Relaxed structures: P4/nmm BiOI(001) on Pm-3m CsAu(100)

9 cells of BiOI(001) on 8 of CsAu(100), with [010] along [011]; the film is strained by −0.6% and −0.6% in the plane and +1.8% along its normal. The learned potential PET-MAD placed the film on the substrate, for up to three pairs of terminations. DFT then relaxed up to 6 Å on each side of the interface, with the rest of the substrate held and the rest of the film rigid, and the same atoms of each slab alone.

The interface (48 Au, 36 Bi, 48 Cs, 36 I and 36 O atoms), relaxed in r2SCAN+rVV10:
204
Lattice="8.4195 8.4195 0 -8.4195 8.4195 0 0 0 57.6" pbc="T T F"
Cs -4.191 4.191 7.12
Cs -8.401 8.401 7.12
Cs 0.018 8.401 7.12
Cs -4.191 12.61 7.12
Au -2.093 2.095 8.99
Au 2.098 2.116 8.989
Au -6.303 6.305 8.99
Au -2.112 6.326 8.989
Au 2.117 6.305 8.99
Au 6.308 6.326 8.989
Au -2.093 10.515 8.99
Au 2.098 10.535 8.989
Cs 0.002 4.21 10.922
Cs -4.208 8.42 10.922
Cs 4.211 8.42 10.922
Cs 0.002 12.63 10.922
Cs -4.203 4.207 11.11
Cs -8.413 8.416 11.11
Cs 0.007 8.416 11.11
Cs -4.203 12.626 11.11
Au -2.105 2.105 13.079
Au 2.105 2.105 13.079
Au -6.315 6.315 13.079
Au -2.105 6.315 13.079
Au 2.105 6.315 13.079
Au 6.315 6.315 13.079
Au -2.105 10.524 13.079
Au 2.105 10.524 13.079
Cs 0 0 15.184
Cs -4.21 4.21 15.184
Cs 0 4.21 15.184
Cs 4.21 4.21 15.184
Cs -4.21 8.419 15.184
Cs 0 8.419 15.184
Cs 4.21 8.419 15.184
Cs 0 12.629 15.184
Au -2.105 2.105 17.288
Au 2.105 2.105 17.288
Au -6.315 6.315 17.288
Au -2.105 6.315 17.288
Au 2.105 6.315 17.288
Au 6.315 6.315 17.288
Au -2.105 10.524 17.288
Au 2.105 10.524 17.288
Cs 0 0 19.393
Cs -4.21 4.21 19.393
Cs 0 4.21 19.393
Cs 4.21 4.21 19.393
Cs -4.21 8.419 19.393
Cs 0 8.419 19.393
Cs 4.21 8.419 19.393
Cs 0 12.629 19.393
Au -2.105 2.105 21.498
Au 2.105 2.105 21.498
Au -6.315 6.315 21.498
Au -2.105 6.315 21.498
Au 2.105 6.315 21.498
Au 6.315 6.315 21.498
Au -2.105 10.524 21.498
Au 2.105 10.524 21.498
Cs 0 0 23.603
Cs -4.21 4.21 23.603
Cs 0 4.21 23.603
Cs 4.21 4.21 23.603
Cs -4.21 8.419 23.603
Cs 0 8.419 23.603
Cs 4.21 8.419 23.603
Cs 0 12.629 23.603
Au -2.105 2.105 25.708
Au 2.105 2.105 25.708
Au -6.315 6.315 25.708
Au -2.105 6.315 25.708
Au 2.105 6.315 25.708
Au 6.315 6.315 25.708
Au -2.105 10.524 25.708
Au 2.105 10.524 25.708
Cs -0.011 4.284 27.688
Cs -4.13 8.409 27.685
Cs 4.131 8.421 27.703
Cs 8.409 8.412 27.715
Cs 0.003 12.557 27.701
Cs 4.215 4.221 27.885
Cs 4.207 12.628 27.921
Cs 0.002 8.423 28.083
Au 6.358 6.365 29.62
Au -6.357 10.476 29.55
Au 6.354 10.455 29.616
Au 2.04 14.787 29.611
Au -2.135 6.269 29.933
Au 2.15 6.263 29.922
Au -2.149 10.591 29.914
Au 2.143 10.569 29.949
Cs 0.02 3.94 31.598
Cs -4.45 8.44 31.581
Cs -0.007 12.879 31.649
Cs 4.439 8.407 31.653
I 2.642 2.684 34.833
I 5.453 5.497 34.837
I 8.255 8.299 34.837
I 5.456 11.107 34.838
I 2.644 13.92 34.838
I 2.608 8.299 34.934
I -0.166 11.072 34.936
I -0.168 5.532 34.952
I -2.932 8.298 34.958
Bi -0.164 2.682 36.767
Bi -2.974 5.49 36.776
Bi 2.648 5.492 36.774
Bi -5.783 8.301 36.767
Bi -0.161 8.303 36.79
Bi 5.455 8.301 36.764
Bi -2.973 11.113 36.775
Bi 2.647 11.111 36.772
Bi -0.164 13.92 36.765
O 1.238 1.283 37.976
O -1.568 4.083 37.979
O 1.243 4.085 37.978
O 4.046 4.092 37.983
O -4.381 6.896 37.979
O -1.573 6.891 37.995
O 1.249 6.891 37.994
O 4.053 6.896 37.977
O 6.855 6.9 37.975
O -4.38 9.707 37.978
O -1.573 9.713 37.994
O 1.248 9.712 37.993
O 4.053 9.706 37.977
O 6.855 9.702 37.975
O -1.568 12.518 37.978
O 1.241 12.517 37.977
O 4.046 12.51 37.984
O 1.238 15.32 37.975
Bi 2.644 2.69 39.215
Bi -0.162 5.497 39.215
Bi 5.451 5.497 39.215
Bi -2.969 8.303 39.215
Bi 2.644 8.303 39.215
Bi 8.257 8.303 39.215
Bi -0.162 11.11 39.215
Bi 5.451 11.11 39.215
Bi 2.644 13.916 39.215
I -0.165 2.685 41.074
I -2.972 5.492 41.074
I 2.641 5.492 41.074
I -5.779 8.298 41.074
I -0.166 8.298 41.074
I 5.447 8.298 41.074
I -2.972 11.104 41.074
I 2.641 11.104 41.074
I -0.165 13.911 41.074
I 2.644 2.683 44.299
I -0.162 5.489 44.299
I 5.451 5.489 44.299
I -2.969 8.296 44.299
I 2.644 8.296 44.299
I 8.257 8.296 44.299
I -0.162 11.102 44.299
I 5.451 11.102 44.299
I 2.644 13.909 44.299
Bi -0.168 2.686 46.155
Bi -2.975 5.492 46.155
Bi 2.639 5.492 46.155
Bi -5.781 8.299 46.155
Bi -0.168 8.299 46.155
Bi 5.445 8.299 46.155
Bi -2.974 11.105 46.155
Bi 2.639 11.105 46.155
Bi -0.168 13.912 46.155
O 1.238 1.279 47.384
O -1.569 4.085 47.384
O 1.237 4.086 47.384
O 4.044 4.085 47.384
O -4.375 6.892 47.384
O -1.57 6.893 47.384
O 1.238 6.892 47.384
O 4.043 6.893 47.384
O 6.851 6.892 47.384
O -4.376 9.699 47.384
O -1.569 9.698 47.384
O 1.237 9.699 47.384
O 4.044 9.698 47.384
O 6.85 9.699 47.384
O -1.57 12.506 47.384
O 1.238 12.505 47.384
O 4.043 12.506 47.384
O 1.237 15.312 47.384
Bi 2.641 2.687 48.611
Bi -0.166 5.493 48.611
Bi 5.447 5.493 48.611
Bi -2.972 8.3 48.611
Bi 2.641 8.3 48.611
Bi 8.254 8.3 48.611
Bi -0.166 11.106 48.611
Bi 5.447 11.106 48.611
Bi 2.641 13.913 48.611
I -0.161 2.682 50.479
I -2.968 5.488 50.479
I 2.645 5.488 50.479
I -5.774 8.295 50.479
I -0.161 8.295 50.479
I 5.452 8.295 50.479
I -2.968 11.101 50.479
I 2.645 11.101 50.479
I -0.161 13.908 50.479

The strained slab of P4/nmm BiOI(001) alone (36 Bi, 36 I and 36 O atoms), relaxed in r2SCAN+rVV10:
108
Lattice="8.4195 8.4195 0 -8.4195 8.4195 0 0 0 28.8" pbc="T T F"
I 2.646 2.681 6.607
I -0.159 5.488 6.606
I 5.452 5.489 6.606
I -2.967 8.296 6.604
I 2.644 8.295 6.606
I 8.26 8.294 6.606
I -0.161 11.1 6.605
I 5.454 11.101 6.606
I 2.646 13.907 6.604
Bi -0.164 2.692 8.475
Bi -2.97 5.498 8.475
Bi 2.643 5.498 8.476
Bi -5.776 8.304 8.475
Bi -0.165 8.305 8.475
Bi 5.45 8.304 8.475
Bi -2.97 11.111 8.476
Bi 2.643 11.111 8.476
Bi -0.163 13.916 8.475
O 1.239 1.283 9.702
O -1.568 4.089 9.703
O 1.239 4.089 9.701
O 4.045 4.088 9.704
O -4.374 6.896 9.703
O -1.568 6.896 9.702
O 1.238 6.896 9.703
O 4.046 6.897 9.701
O 6.852 6.895 9.703
O -4.374 9.703 9.702
O -1.568 9.702 9.704
O 1.239 9.702 9.701
O 4.046 9.701 9.703
O 6.852 9.703 9.7
O -1.567 12.509 9.701
O 1.239 12.508 9.704
O 4.045 12.509 9.702
O 1.239 15.315 9.701
Bi 2.643 2.69 10.932
Bi -0.164 5.497 10.932
Bi 5.449 5.497 10.932
Bi -2.97 8.303 10.932
Bi 2.643 8.303 10.932
Bi 8.256 8.303 10.932
Bi -0.164 11.11 10.932
Bi 5.449 11.11 10.932
Bi 2.643 13.916 10.932
I -0.167 2.685 12.791
I -2.974 5.491 12.791
I 2.639 5.491 12.791
I -5.78 8.298 12.791
I -0.167 8.298 12.791
I 5.446 8.298 12.791
I -2.974 11.104 12.791
I 2.639 11.104 12.791
I -0.167 13.911 12.791
I 2.643 2.683 16.016
I -0.164 5.489 16.016
I 5.449 5.489 16.016
I -2.97 8.296 16.016
I 2.643 8.296 16.016
I 8.256 8.296 16.016
I -0.164 11.102 16.016
I 5.449 11.102 16.016
I 2.643 13.909 16.016
Bi -0.169 2.686 17.872
Bi -2.976 5.492 17.872
Bi 2.637 5.492 17.872
Bi -5.782 8.299 17.872
Bi -0.169 8.299 17.872
Bi 5.444 8.299 17.872
Bi -2.976 11.105 17.872
Bi 2.637 11.105 17.872
Bi -0.169 13.912 17.872
O 1.236 1.279 19.101
O -1.57 4.085 19.101
O 1.235 4.086 19.101
O 4.043 4.085 19.101
O -4.377 6.892 19.101
O -1.571 6.893 19.101
O 1.236 6.892 19.101
O 4.042 6.893 19.101
O 6.849 6.892 19.101
O -4.378 9.699 19.101
O -1.57 9.698 19.101
O 1.235 9.699 19.101
O 4.043 9.698 19.101
O 6.848 9.699 19.101
O -1.571 12.506 19.101
O 1.236 12.505 19.101
O 4.042 12.506 19.101
O 1.235 15.312 19.101
Bi 2.639 2.687 20.328
Bi -0.167 5.493 20.328
Bi 5.446 5.493 20.328
Bi -2.974 8.3 20.328
Bi 2.639 8.3 20.328
Bi 8.252 8.3 20.328
Bi -0.167 11.106 20.328
Bi 5.446 11.106 20.328
Bi 2.639 13.913 20.328
I -0.163 2.682 22.197
I -2.969 5.488 22.197
I 2.644 5.488 22.197
I -5.776 8.295 22.197
I -0.163 8.295 22.197
I 5.45 8.295 22.197
I -2.969 11.101 22.197
I 2.644 11.101 22.197
I -0.163 13.908 22.197

The interface (48 Au, 36 Bi, 48 Cs, 36 I and 36 O atoms), relaxed in r2SCAN+rVV10:
204
Lattice="8.4195 8.4195 0 -8.4195 8.4195 0 0 0 56" pbc="T T F"
Au 2.094 2.104 6.954
Au -2.116 6.314 6.954
Au 6.304 6.314 6.954
Au 2.094 10.524 6.954
Cs 0.005 4.213 8.66
Cs -4.205 8.423 8.66
Cs -0.001 8.416 8.664
Cs 4.215 8.423 8.66
Cs -4.211 12.626 8.664
Cs 0.005 12.633 8.66
Cs 4.209 12.626 8.664
Cs -0.001 16.836 8.664
Au 2.099 6.317 10.734
Au -2.111 10.527 10.734
Au 6.309 10.527 10.734
Au 2.099 14.736 10.734
Au 2.099 2.103 10.835
Au -2.111 6.313 10.835
Au 6.309 6.313 10.835
Au 2.099 10.523 10.835
Cs 0 0 12.857
Cs -4.21 4.21 12.857
Cs 0 4.21 12.857
Cs 4.21 4.21 12.857
Cs -4.21 8.419 12.857
Cs 0 8.419 12.857
Cs 4.21 8.419 12.857
Cs 0 12.629 12.857
Au -2.105 2.105 14.962
Au 2.105 2.105 14.962
Au -6.315 6.315 14.962
Au -2.105 6.315 14.962
Au 2.105 6.315 14.962
Au 6.315 6.315 14.962
Au -2.105 10.524 14.962
Au 2.105 10.524 14.962
Cs 0 0 17.067
Cs -4.21 4.21 17.067
Cs 0 4.21 17.067
Cs 4.21 4.21 17.067
Cs -4.21 8.419 17.067
Cs 0 8.419 17.067
Cs 4.21 8.419 17.067
Cs 0 12.629 17.067
Au -2.105 2.105 19.172
Au 2.105 2.105 19.172
Au -6.315 6.315 19.172
Au -2.105 6.315 19.172
Au 2.105 6.315 19.172
Au 6.315 6.315 19.172
Au -2.105 10.524 19.172
Au 2.105 10.524 19.172
Cs 0 0 21.277
Cs -4.21 4.21 21.277
Cs 0 4.21 21.277
Cs 4.21 4.21 21.277
Cs -4.21 8.419 21.277
Cs 0 8.419 21.277
Cs 4.21 8.419 21.277
Cs 0 12.629 21.277
Au -2.105 2.105 23.382
Au 2.105 2.105 23.382
Au -6.315 6.315 23.382
Au -2.105 6.315 23.382
Au 2.105 6.315 23.382
Au 6.315 6.315 23.382
Au -2.105 10.524 23.382
Au 2.105 10.524 23.382
Cs 0 0 25.487
Cs -4.21 4.21 25.487
Cs 0 4.21 25.487
Cs 4.21 4.21 25.487
Cs -4.21 8.419 25.487
Cs 0 8.419 25.487
Cs 4.21 8.419 25.487
Cs 0 12.629 25.487
Au -6.287 6.339 27.544
Au -2.112 14.686 27.509
Au -2.084 2.136 27.595
Au 2.098 6.321 27.564
Au -2.13 10.394 27.563
Au -6.235 10.486 27.619
Au 2.034 10.505 27.556
Au -2.12 6.452 27.68
Cs 4.183 8.386 29.436
Cs 4.12 12.688 29.524
Cs 0.039 16.752 29.49
Cs 0.078 4.29 29.553
Cs -0.095 12.548 29.567
Cs -4.112 12.556 29.643
Cs -0.003 8.476 29.822
Cs -4.209 8.449 29.916
Au 6.314 10.509 30.659
Au 2.275 6.306 31.139
Au 1.918 14.596 31.219
Au -2.045 10.649 31.631
I -1.961 7.941 33.612
I 3.679 8.062 33.642
I -4.834 10.83 33.6
I 0.896 10.824 33.587
I -1.955 13.669 33.581
I -4.694 5.176 33.677
I 0.779 5.16 33.696
I -7.609 8.074 33.656
I -1.956 2.413 33.773
Bi 0.834 2.393 35.524
Bi -1.96 5.191 35.52
Bi 3.657 5.204 35.535
Bi 0.84 8.017 35.547
Bi 6.453 8.011 35.527
Bi -1.959 10.827 35.484
Bi 3.658 10.815 35.529
Bi 0.841 13.618 35.53
Bi -4.766 8.017 35.555
O -6.177 6.61 36.727
O 2.255 6.615 36.727
O -3.353 9.432 36.72
O -0.567 9.435 36.719
O -3.35 12.216 36.716
O -0.571 12.216 36.714
O -0.555 15.006 36.746
O -0.556 0.974 36.784
O -3.385 3.804 36.799
O -0.546 3.808 36.809
O 2.278 3.814 36.757
O -3.378 6.639 36.768
O -0.546 6.642 36.768
O 5.052 6.59 36.752
O -6.151 9.412 36.766
O 2.228 9.415 36.757
O 5.044 9.398 36.776
O 2.222 12.228 36.752
Bi -1.961 2.403 37.981
Bi -4.767 5.209 37.981
Bi 0.846 5.209 37.981
Bi -7.574 8.016 37.981
Bi -1.961 8.016 37.981
Bi 3.652 8.016 37.981
Bi -4.767 10.822 37.981
Bi 0.846 10.822 37.981
Bi -1.961 13.629 37.981
I 0.843 2.398 39.84
I -1.964 5.204 39.84
I 3.649 5.204 39.84
I -4.77 8.011 39.84
I 0.843 8.011 39.84
I 6.456 8.011 39.84
I -1.964 10.817 39.84
I 3.649 10.817 39.84
I 0.843 13.624 39.84
I -1.961 2.395 43.066
I -4.767 5.202 43.066
I 0.846 5.202 43.066
I -7.574 8.008 43.066
I -1.961 8.008 43.066
I 3.652 8.008 43.066
I -4.767 10.815 43.066
I 0.846 10.815 43.066
I -1.961 13.621 43.066
Bi 0.84 2.398 44.922
Bi -1.966 5.205 44.922
Bi 3.647 5.205 44.922
Bi -4.773 8.011 44.922
Bi 0.84 8.011 44.922
Bi 6.453 8.011 44.922
Bi -1.966 10.818 44.922
Bi 3.646 10.818 44.922
Bi 0.84 13.624 44.922
O -0.562 0.993 46.151
O -3.368 3.799 46.151
O -0.561 3.798 46.151
O 2.245 3.799 46.151
O -6.175 6.606 46.151
O -3.367 6.604 46.151
O -0.562 6.606 46.151
O 2.246 6.605 46.151
O 5.051 6.606 46.151
O -6.174 9.411 46.151
O -3.368 9.412 46.151
O -0.561 9.411 46.151
O 2.245 9.412 46.151
O 5.052 9.411 46.151
O -3.367 12.217 46.151
O -0.562 12.219 46.151
O 2.246 12.217 46.151
O -0.561 15.024 46.151
Bi -1.964 2.4 47.378
Bi -4.771 5.206 47.378
Bi 0.842 5.206 47.378
Bi -7.577 8.012 47.378
Bi -1.964 8.012 47.378
Bi 3.649 8.012 47.378
Bi -4.771 10.819 47.378
Bi 0.842 10.819 47.378
Bi -1.964 13.626 47.378
I 0.847 2.394 49.246
I -1.96 5.201 49.246
I 3.653 5.201 49.246
I -4.766 8.007 49.246
I 0.847 8.007 49.246
I 6.46 8.007 49.246
I -1.96 10.814 49.246
I 3.653 10.814 49.246
I 0.847 13.62 49.246
